Relaxed structures from a DFT study of the fcc Al(111) / 8 N atoms per nm² / fcc Al(111) junction

They can include metastable forms and reference structures, such as a clean host or a free molecule. Learned potentials proposed many of the starting structures, and made any amorphous part.

The stack (Al90N5), relaxed in r2SCAN under constraints:
95
Lattice="8.4739 0 0 -4.237 7.3387 0 0 0 35" pbc="T T F"
Al 0 1.631 6.5
Al 2.825 1.631 6.5
Al 5.649 1.631 6.5
Al -1.412 4.077 6.5
Al 1.412 4.077 6.5
Al 4.237 4.077 6.5
Al -2.825 6.523 6.5
Al 0 6.523 6.5
Al 2.825 6.523 6.5
Al 1.412 0.815 8.806
Al 4.237 0.815 8.806
Al 7.062 0.815 8.806
Al 0 3.262 8.806
Al 2.825 3.262 8.806
Al 5.649 3.262 8.806
Al -1.412 5.708 8.806
Al 1.412 5.708 8.806
Al 4.237 5.708 8.806
Al 1.412 2.443 11.113
Al 7.058 2.443 11.109
Al 4.238 2.45 11.124
Al -0.003 4.888 11.123
Al 2.827 4.893 11.106
Al 5.648 4.889 11.128
Al -4.228 7.335 11.115
Al -1.412 7.334 11.108
Al 1.407 7.338 11.112
Al -0.003 1.614 13.395
Al 2.83 1.62 13.407
Al 5.649 1.619 13.417
Al -1.421 4.055 13.432
Al 1.408 4.071 13.396
Al 4.232 4.077 13.427
Al -2.807 6.508 13.424
Al -0.001 6.512 13.409
Al 2.824 6.511 13.409
Al 4.258 0.744 15.795
Al 1.432 0.777 15.753
Al 7.005 0.798 15.755
Al -0.031 3.244 15.761
Al 2.837 3.262 15.751
Al 4.131 5.639 15.845
Al 1.444 5.729 15.752
Al -1.407 5.8 15.836
Al 5.747 3.18 15.853
N 1.409 2.429 16.588
N 4.246 2.406 16.616
N 0.021 4.901 16.607
N 5.646 4.878 16.607
N 4.209 7.33 16.599
Al 8.457 0.002 18.479
Al 1.411 2.436 18.473
Al 4.234 2.42 18.494
Al 0.02 4.891 18.484
Al 5.647 4.888 18.488
Al 1.407 7.33 18.524
Al 7.049 2.404 18.6
Al 2.801 4.916 18.6
Al -1.372 7.334 18.59
Al 1.399 0.827 20.832
Al 0.014 3.276 20.835
Al 2.826 3.254 20.838
Al 5.631 3.271 20.827
Al -1.408 5.696 20.825
Al 4.251 5.728 20.822
Al 4.244 0.826 20.851
Al 7.065 0.808 20.858
Al 1.4 5.717 20.856
Al 0 1.639 23.149
Al 2.824 1.636 23.149
Al 5.649 1.642 23.148
Al -1.412 4.084 23.144
Al 1.411 4.086 23.15
Al 4.237 4.086 23.147
Al -2.825 6.531 23.145
Al -0.005 6.532 23.148
Al 2.827 6.528 23.148
Al 0 0.005 25.438
Al 2.825 0.005 25.438
Al 5.649 0.005 25.438
Al -1.412 2.452 25.438
Al 1.412 2.452 25.438
Al 4.237 2.452 25.438
Al -2.825 4.898 25.438
Al 0 4.898 25.438
Al 2.825 4.898 25.438
Al 1.412 0.821 27.744
Al 4.237 0.821 27.744
Al 7.062 0.821 27.744
Al 0 3.267 27.744
Al 2.825 3.267 27.744
Al 5.649 3.267 27.744
Al -1.412 5.713 27.744
Al 1.412 5.713 27.744
Al 4.237 5.713 27.744

The stack (Al89N5), relaxed in r2SCAN under constraints:
94
Lattice="8.4739 0 0 -4.237 7.3387 0 0 0 35" pbc="T T F"
Al 0 1.631 6.5
Al 2.825 1.631 6.5
Al 5.649 1.631 6.5
Al -1.412 4.077 6.5
Al 1.412 4.077 6.5
Al 4.237 4.077 6.5
Al -2.825 6.523 6.5
Al 0 6.523 6.5
Al 2.825 6.523 6.5
Al 1.412 0.815 8.806
Al 4.237 0.815 8.806
Al 7.062 0.815 8.806
Al 0 3.262 8.806
Al 2.825 3.262 8.806
Al 5.649 3.262 8.806
Al -1.412 5.708 8.806
Al 1.412 5.708 8.806
Al 4.237 5.708 8.806
Al 0.006 0.002 11.095
Al 2.825 0.005 11.102
Al 1.418 2.45 11.104
Al 4.229 2.448 11.094
Al -1.408 2.451 11.094
Al -2.821 4.896 11.097
Al 0.005 4.893 11.1
Al 2.818 4.889 11.094
Al 1.409 7.337 11.09
Al 0.011 1.634 13.403
Al 5.641 1.63 13.38
Al -1.412 4.07 13.4
Al 4.235 4.077 13.393
Al -2.829 6.518 13.402
Al -0.001 6.519 13.419
Al 2.821 6.51 13.38
Al 2.822 1.626 13.451
Al 1.408 4.079 13.452
Al 7.061 0.797 15.643
Al 1.384 0.766 15.733
Al 4.266 0.803 15.737
Al -0.041 3.245 15.728
Al 2.886 3.286 15.732
Al 5.674 3.256 15.706
Al -1.456 5.67 15.708
Al 1.425 5.715 15.743
Al 4.256 5.709 15.705
N 1.377 0.74 17.624
N 4.244 0.8 17.612
N -0.061 3.24 17.615
N 2.908 3.296 17.623
N 1.407 5.698 17.62
Al 5.766 0.054 18.319
Al 4.418 2.505 18.291
Al -0.135 4.945 18.314
Al 2.97 4.995 18.305
Al -1.41 7.169 18.306
Al 1.438 2.442 18.38
Al 6.992 2.438 18.448
Al 4.187 7.268 18.432
Al 4.249 4.08 20.745
Al -0.014 1.614 20.784
Al 2.824 1.622 20.799
Al 5.632 1.621 20.773
Al -1.426 4.079 20.773
Al 1.411 4.073 20.798
Al -2.825 6.501 20.791
Al -0.029 6.499 20.754
Al 2.817 6.502 20.769
Al 1.406 0.807 23.077
Al 4.237 0.801 23.077
Al 7.053 0.803 23.074
Al -0.004 3.25 23.073
Al 5.644 3.245 23.067
Al 2.827 3.255 23.075
Al -1.41 5.698 23.08
Al 1.405 5.703 23.077
Al 4.229 5.697 23.073
Al 2.82 0.001 25.383
Al 5.645 0.001 25.383
Al 8.47 0.001 25.383
Al 1.408 2.447 25.383
Al 4.233 2.447 25.383
Al 7.057 2.447 25.383
Al -0.004 4.893 25.383
Al 2.82 4.893 25.383
Al 5.645 4.893 25.383
Al -0.004 1.631 27.69
Al 2.82 1.631 27.69
Al 5.645 1.631 27.69
Al -1.417 4.078 27.69
Al 1.408 4.078 27.69
Al 4.233 4.078 27.69
Al -2.829 6.524 27.69
Al -0.004 6.524 27.69
Al 2.82 6.524 27.69

The stack (Al86N5), relaxed in r2SCAN under constraints:
91
Lattice="8.4739 0 0 -4.237 7.3387 0 0 0 35" pbc="T T F"
Al 0 1.631 6.5
Al 2.825 1.631 6.5
Al 5.649 1.631 6.5
Al -1.412 4.077 6.5
Al 1.412 4.077 6.5
Al 4.237 4.077 6.5
Al -2.825 6.523 6.5
Al 0 6.523 6.5
Al 2.825 6.523 6.5
Al 1.412 0.815 8.806
Al 4.237 0.815 8.806
Al 7.062 0.815 8.806
Al 0 3.262 8.806
Al 2.825 3.262 8.806
Al 5.649 3.262 8.806
Al -1.412 5.708 8.806
Al 1.412 5.708 8.806
Al 4.237 5.708 8.806
Al 2.832 0.031 11.097
Al 8.46 0.002 11.093
Al 4.23 2.442 11.145
Al -1.417 2.462 11.13
Al 1.429 2.457 11.112
Al -2.824 4.892 11.079
Al 0 4.897 11.097
Al 2.818 4.921 11.111
Al 5.663 0.009 11.15
Al 0.036 1.607 13.403
Al -1.422 4.093 13.43
Al 1.415 4.09 13.374
Al 4.209 4.114 13.394
Al -2.823 6.539 13.353
Al -0.028 6.515 13.415
Al 2.828 1.628 13.528
Al 5.652 1.638 13.475
Al 2.816 6.534 13.534
Al -0.288 3.161 15.703
Al 5.708 4.615 15.705
Al 2.879 0.219 15.891
Al 1.541 5.883 15.908
Al 2.879 2.948 15.972
Al 3.918 7.224 15.979
Al 5.623 1.609 16.235
N 1.3 4.025 16.338
N -2.827 6.414 16.372
N 4.7 3.275 16.636
N 0.409 7.288 16.601
N 7.53 1.614 16.65
Al 1.314 4.041 18.286
Al -2.871 6.425 18.313
Al -0.275 1.543 18.434
Al 4.253 3.792 18.411
Al 0.168 6.723 18.414
Al 2.513 1.589 18.484
Al 2.892 6.234 18.521
Al -0.091 4.793 20.546
Al 4.183 2.285 20.626
Al 5.598 4.77 20.587
Al -1.455 7.219 20.646
Al 1.295 2.365 20.745
Al 6.974 2.367 20.658
Al 4.212 7.231 20.726
Al 1.416 7.266 20.697
Al 2.764 4.738 20.765
Al 1.367 0.71 23.01
Al 4.182 0.711 22.983
Al 7.012 0.721 22.994
Al 2.771 3.142 23.003
Al -0.069 3.181 22.991
Al 5.583 3.173 22.982
Al -1.461 5.607 22.972
Al 1.345 5.609 22.977
Al 4.195 5.599 22.991
Al -0.052 1.532 25.29
Al 2.773 1.532 25.29
Al 5.597 1.532 25.29
Al -1.464 3.978 25.29
Al 1.36 3.978 25.29
Al 4.185 3.978 25.29
Al -2.877 6.424 25.29
Al -0.052 6.424 25.29
Al 2.773 6.424 25.29
Al 1.36 2.347 27.596
Al 4.185 2.347 27.596
Al 7.01 2.347 27.596
Al -0.052 4.794 27.596
Al 2.773 4.794 27.596
Al 5.597 4.794 27.596
Al -1.464 7.24 27.596
Al 1.36 7.24 27.596
Al 4.185 7.24 27.596

One of the parted halves (Al44), relaxed in r2SCAN with the first 18 atoms held:
44
Lattice="8.4739 0 0 -4.237 7.3387 0 0 0 35" pbc="T T F"
Al 0 1.631 6.5
Al 2.825 1.631 6.5
Al 5.649 1.631 6.5
Al -1.412 4.077 6.5
Al 1.412 4.077 6.5
Al 4.237 4.077 6.5
Al -2.825 6.523 6.5
Al 0 6.523 6.5
Al 2.825 6.523 6.5
Al 1.412 0.815 8.806
Al 4.237 0.815 8.806
Al 7.062 0.815 8.806
Al 0 3.262 8.806
Al 2.825 3.262 8.806
Al 5.649 3.262 8.806
Al -1.412 5.708 8.806
Al 1.412 5.708 8.806
Al 4.237 5.708 8.806
Al 0 0.008 11.128
Al 2.826 0.005 11.126
Al 5.648 0.006 11.126
Al -1.412 2.448 11.125
Al 1.412 2.448 11.125
Al 4.237 2.456 11.133
Al -2.826 4.9 11.133
Al 0 4.909 11.117
Al 2.826 4.901 11.133
Al 2.82 1.631 13.439
Al 5.656 1.631 13.439
Al 4.237 4.074 13.437
Al -2.821 6.525 13.432
Al 0 6.527 13.433
Al 2.822 6.525 13.433
Al 0.001 1.644 13.467
Al -1.404 4.078 13.468
Al 1.404 4.078 13.468
Al 1.427 0.787 15.775
Al 4.237 0.792 15.799
Al 7.048 0.788 15.776
Al 2.834 3.246 15.766
Al 5.642 3.246 15.767
Al -1.422 5.709 15.774
Al 1.423 5.709 15.775
Al 4.237 5.706 15.765

One of the parted halves (Al45N5), relaxed in r2SCAN with the first 18 atoms held:
50
Lattice="8.4739 0 0 -4.237 7.3387 0 0 0 35" pbc="T T F"
Al -1.391 2.437 25.418
Al 1.434 2.437 25.418
Al 4.258 2.437 25.418
Al -2.803 4.883 25.418
Al 0.021 4.883 25.418
Al 2.846 4.883 25.418
Al -4.216 7.329 25.418
Al -1.391 7.329 25.418
Al 1.434 7.329 25.418
Al 0.021 1.621 27.725
Al 2.846 1.621 27.725
Al 5.671 1.621 27.725
Al -1.391 4.068 27.725
Al 1.434 4.068 27.725
Al 4.258 4.068 27.725
Al -2.803 6.514 27.725
Al 0.021 6.514 27.725
Al 2.846 6.514 27.725
Al 8.334 0.028 17.149
N -2.812 6.493 17.163
N -0.083 1.778 17.439
N 2.525 6.54 17.386
Al -2.713 4.812 17.815
Al -1.453 7.288 18.11
Al 6.919 2.495 18.181
Al 5.461 0.035 18.347
Al 4.177 2.222 18.379
Al 2.729 5.07 18.37
Al 1.316 2.256 18.456
N 4.232 4.073 18.553
N 1.29 4.059 18.772
Al -0.295 4.975 18.771
Al 4.284 4.087 20.558
Al 5.655 1.583 20.726
Al 1.418 4.046 20.736
Al 2.828 1.551 20.753
Al -2.784 6.499 20.828
Al 0.013 1.555 20.907
Al -1.467 4.003 20.911
Al 0.021 6.546 20.894
Al 2.841 6.524 20.875
Al 2.851 3.257 23.048
Al 1.442 0.796 23.141
Al 4.259 0.816 23.103
Al 7.054 0.809 23.145
Al 0.037 3.245 23.12
Al 5.635 3.218 23.116
Al 1.42 5.677 23.129
Al 4.259 5.659 23.135
Al -1.393 5.693 23.152

One of the parted halves (Al44), relaxed in r2SCAN with the first 18 atoms held:
44
Lattice="8.4739 0 0 -4.237 7.3387 0 0 0 35" pbc="T T F"
Al 0 1.631 6.5
Al 2.825 1.631 6.5
Al 5.649 1.631 6.5
Al -1.412 4.077 6.5
Al 1.412 4.077 6.5
Al 4.237 4.077 6.5
Al -2.825 6.523 6.5
Al 0 6.523 6.5
Al 2.825 6.523 6.5
Al 1.412 0.815 8.806
Al 4.237 0.815 8.806
Al 7.062 0.815 8.806
Al 0 3.262 8.806
Al 2.825 3.262 8.806
Al 5.649 3.262 8.806
Al -1.412 5.708 8.806
Al 1.412 5.708 8.806
Al 4.237 5.708 8.806
Al 0.001 0.009 11.133
Al 2.826 0.001 11.125
Al 5.65 0.002 11.125
Al -1.411 2.455 11.133
Al 1.412 2.454 11.133
Al 4.237 2.463 11.117
Al -2.825 4.898 11.126
Al 0.001 4.901 11.128
Al 2.827 4.898 11.126
Al 0.001 1.628 13.437
Al -1.415 4.079 13.433
Al 1.417 4.079 13.433
Al 4.237 4.082 13.433
Al -2.818 6.524 13.438
Al 2.82 6.524 13.439
Al 2.834 1.632 13.468
Al 5.642 1.632 13.467
Al 0.001 6.537 13.468
Al 1.404 0.801 15.766
Al 7.07 0.801 15.767
Al 0.001 3.26 15.765
Al 2.818 3.263 15.775
Al 5.659 3.263 15.775
Al -1.426 5.679 15.775
Al 1.427 5.679 15.775
Al 4.238 5.687 15.8

One of the parted halves (Al46N5), relaxed in r2SCAN with the first 18 atoms held:
51
Lattice="8.4739 0 0 -4.237 7.3387 0 0 0 35" pbc="T T F"
Al -1.391 2.437 25.418
Al 1.434 2.437 25.418
Al 4.258 2.437 25.418
Al -2.803 4.883 25.418
Al 0.021 4.883 25.418
Al 2.846 4.883 25.418
Al -4.216 7.329 25.418
Al -1.391 7.329 25.418
Al 1.434 7.329 25.418
Al 0.021 1.621 27.725
Al 2.846 1.621 27.725
Al 5.671 1.621 27.725
Al -1.391 4.068 27.725
Al 1.434 4.068 27.725
Al 4.258 4.068 27.725
Al -2.803 6.514 27.725
Al 0.021 6.514 27.725
Al 2.846 6.514 27.725
Al 5.398 1.449 16.426
Al 3.118 0.129 17.128
Al 8.46 0.016 17.204
N 1.499 0.976 17.167
Al 5.689 4.815 17.211
N -1.198 5.644 17.172
N 4.096 5.589 17.229
N 6.853 0.786 17.431
N 5.554 3.037 17.435
Al 1.471 2.417 18.302
Al 0.039 4.902 18.306
Al 7.063 2.404 18.436
Al 2.856 4.867 18.363
Al 4.225 2.492 18.689
Al 1.47 7.257 18.685
Al 0.041 1.59 20.734
Al -1.393 4.083 20.74
Al 2.81 1.572 20.826
Al 5.685 1.614 20.813
Al 1.428 4.05 20.833
Al 4.269 4.109 20.828
Al -0.021 6.489 20.828
Al 2.885 6.487 20.837
Al -2.806 6.5 20.858
Al 1.427 0.803 23.127
Al 4.268 0.797 23.112
Al 7.085 0.805 23.107
Al 0.007 3.236 23.093
Al 2.856 3.24 23.109
Al 5.683 3.24 23.102
Al -1.383 5.673 23.123
Al 1.435 5.696 23.116
Al 4.254 5.688 23.146

One of the parted halves (Al45), relaxed in r2SCAN with the first 18 atoms held:
45
Lattice="8.4739 0 0 -4.237 7.3387 0 0 0 35" pbc="T T F"
Al 0 1.631 6.5
Al 2.825 1.631 6.5
Al 5.649 1.631 6.5
Al -1.412 4.077 6.5
Al 1.412 4.077 6.5
Al 4.237 4.077 6.5
Al -2.825 6.523 6.5
Al 0 6.523 6.5
Al 2.825 6.523 6.5
Al 1.412 0.815 8.806
Al 4.237 0.815 8.806
Al 7.062 0.815 8.806
Al 0 3.262 8.806
Al 2.825 3.262 8.806
Al 5.649 3.262 8.806
Al -1.412 5.708 8.806
Al 1.412 5.708 8.806
Al 4.237 5.708 8.806
Al 0 0.007 11.135
Al 2.825 0.007 11.134
Al 5.649 0.008 11.136
Al -1.412 2.453 11.135
Al 1.413 2.453 11.135
Al 4.238 2.453 11.136
Al -2.824 4.899 11.135
Al 0.001 4.9 11.135
Al 2.825 4.9 11.135
Al 0 1.644 13.463
Al 2.824 1.645 13.463
Al 5.649 1.645 13.463
Al -1.411 4.09 13.463
Al 1.413 4.091 13.463
Al 4.238 4.091 13.463
Al -2.824 6.536 13.463
Al 0.001 6.537 13.463
Al 2.825 6.537 13.463
Al 1.413 0.822 15.824
Al 4.237 0.822 15.824
Al 7.062 0.821 15.824
Al 0 3.268 15.823
Al 2.824 3.268 15.825
Al 5.649 3.268 15.825
Al -1.411 5.714 15.825
Al 1.413 5.714 15.824
Al 4.238 5.714 15.824

One of the parted halves (Al45N5), relaxed in r2SCAN with the first 18 atoms held:
50
Lattice="8.4739 0 0 -4.237 7.3387 0 0 0 35" pbc="T T F"
Al -1.391 2.437 25.418
Al 1.434 2.437 25.418
Al 4.258 2.437 25.418
Al -2.803 4.883 25.418
Al 0.021 4.883 25.418
Al 2.846 4.883 25.418
Al -4.216 7.329 25.418
Al -1.391 7.329 25.418
Al 1.434 7.329 25.418
Al 0.021 1.621 27.725
Al 2.846 1.621 27.725
Al 5.671 1.621 27.725
Al -1.391 4.068 27.725
Al 1.434 4.068 27.725
Al 4.258 4.068 27.725
Al -2.803 6.514 27.725
Al 0.021 6.514 27.725
Al 2.846 6.514 27.725
N 4.273 4.05 17.164
Al -2.637 4.923 17.15
N -1.064 4.097 17.385
N -2.694 6.673 17.439
Al 4.173 2.368 17.815
Al 2.914 4.845 18.112
Al 3.016 0.053 18.175
Al 0.237 4.93 18.347
Al -1.269 2.628 18.371
Al 1.518 7.119 18.376
Al -4.094 7.153 18.454
N 5.702 1.631 18.554
N 0.171 1.617 18.771
Al 1.755 2.533 18.773
Al 5.648 1.64 20.558
Al 0.039 1.6 20.736
Al 0.038 6.476 20.724
Al 4.239 4.05 20.828
Al 2.865 6.443 20.751
Al 2.924 1.556 20.912
Al -1.384 4.079 20.875
Al 1.435 4.1 20.897
Al -2.795 6.446 20.907
Al 7.079 0.81 23.048
Al 1.418 0.798 23.12
Al 4.295 0.771 23.117
Al 0.035 3.23 23.129
Al 5.67 3.212 23.134
Al -1.362 5.701 23.145
Al 1.434 5.708 23.104
Al 4.25 5.688 23.14
Al 2.848 3.246 23.153

One of the parted halves (Al54N5), relaxed in r2SCAN with the first 18 atoms held:
59
Lattice="8.4739 0 0 -4.237 7.3387 0 0 0 35" pbc="T T F"
Al 0 1.631 6.5
Al 2.825 1.631 6.5
Al 5.649 1.631 6.5
Al -1.412 4.077 6.5
Al 1.412 4.077 6.5
Al 4.237 4.077 6.5
Al -2.825 6.523 6.5
Al 0 6.523 6.5
Al 2.825 6.523 6.5
Al 1.412 0.815 8.806
Al 4.237 0.815 8.806
Al 7.062 0.815 8.806
Al 0 3.262 8.806
Al 2.825 3.262 8.806
Al 5.649 3.262 8.806
Al -1.412 5.708 8.806
Al 1.412 5.708 8.806
Al 4.237 5.708 8.806
Al 0.001 0 11.108
Al 2.813 0.003 11.091
Al 5.645 0.007 11.108
Al 1.397 2.448 11.1
Al 4.234 2.449 11.108
Al -1.414 2.456 11.105
Al -2.831 4.906 11.101
Al -0.012 4.892 11.103
Al 2.824 4.903 11.103
Al -0.003 1.613 13.44
Al 2.804 1.645 13.397
Al 5.678 1.662 13.416
Al -1.444 4.1 13.437
Al 1.429 4.096 13.38
Al 4.256 4.082 13.391
Al -0.005 6.518 13.394
Al 2.828 6.56 13.391
Al -2.807 6.544 13.454
Al 4.22 0.815 15.604
Al -0.02 3.268 15.634
Al 2.813 3.299 15.656
Al 1.429 5.689 15.661
Al 4.241 5.72 15.684
Al 1.378 0.856 15.865
Al -1.409 5.676 15.874
Al 6.97 0.744 15.958
Al 5.539 3.245 15.964
Al 3.148 0.207 17.924
N 1.441 0.93 17.882
N -1.308 5.703 17.895
N 6.973 0.804 17.975
Al -1.151 2.61 18.016
Al 1.691 2.769 18.027
N 5.587 3.215 17.983
Al 0.404 5 18.063
Al 4.242 7.227 18.244
Al 5.545 4.979 18.25
Al 5.581 0.037 18.914
Al 4.212 2.405 18.913
N 4.251 5.735 19.229
Al 2.704 4.82 19.48

One of the parted halves (Al36), relaxed in r2SCAN with the first 18 atoms held:
36
Lattice="8.4739 0 0 -4.237 7.3387 0 0 0 35" pbc="T T F"
Al -1.391 2.437 25.418
Al 1.434 2.437 25.418
Al 4.258 2.437 25.418
Al -2.803 4.883 25.418
Al 0.021 4.883 25.418
Al 2.846 4.883 25.418
Al -4.216 7.329 25.418
Al -1.391 7.329 25.418
Al 1.434 7.329 25.418
Al 0.021 1.621 27.725
Al 2.846 1.621 27.725
Al 5.671 1.621 27.725
Al -1.391 4.068 27.725
Al 1.434 4.068 27.725
Al 4.258 4.068 27.725
Al -2.803 6.514 27.725
Al 0.021 6.514 27.725
Al 2.846 6.514 27.725
Al 0.021 1.611 20.81
Al 2.846 1.612 20.81
Al 5.671 1.612 20.81
Al -1.391 4.058 20.81
Al 1.434 4.058 20.81
Al 4.259 4.058 20.81
Al -2.803 6.504 20.81
Al 0.021 6.504 20.81
Al 2.846 6.504 20.81
Al 1.434 0.796 23.126
Al 4.258 0.796 23.126
Al 7.083 0.795 23.126
Al 0.021 3.242 23.126
Al 2.846 3.242 23.126
Al 5.67 3.242 23.126
Al -1.391 5.688 23.126
Al 1.433 5.688 23.126
Al 4.258 5.688 23.126
